Relaxed surfaces of Li3SiS (R-3m)

Miller indices refer to the conventional cell with roughly a = 3.9 Å, c = 36.4 Å. A slab's termination, or an adsorbate's site, needn't be the most stable one. Unless it was free, the lattice is the bulk crystal's, which may come from another functional.

A (0001) slab (6 Li, 2 S and 2 Si atoms), relaxed in r2SCAN with the first 4 atoms held:
10
Lattice="3.9047 0 0 -1.9523 3.3815 0 0 0 24.6593" pbc="T T F"
Li 1.952 1.127 10.999
Li 0 0 12.544
S 1.952 1.127 13.424
Li 0 2.254 14.265
Li 0 0 6.992
Si 1.952 1.127 8.496
Si 0 0 9.53
Li 1.952 1.127 15.89
S 0 2.254 16.764
Li 0 0 17.474

A (0001) slab (6 Li, 2 S and 2 Si atoms), relaxed in r2SCAN:
10
Lattice="3.9047 0 0 -1.9523 3.3815 0 0 0 24.5612" pbc="T T F"
Li 0 0 7.156
S 1.952 1.127 7.859
Li 0 2.254 8.766
Li 1.952 1.127 10.295
Si 0 2.254 11.754
Si 1.952 1.127 12.807
Li 0 2.254 14.267
Li 1.952 1.127 15.795
S 0 2.254 16.702
Li 0 0 17.405
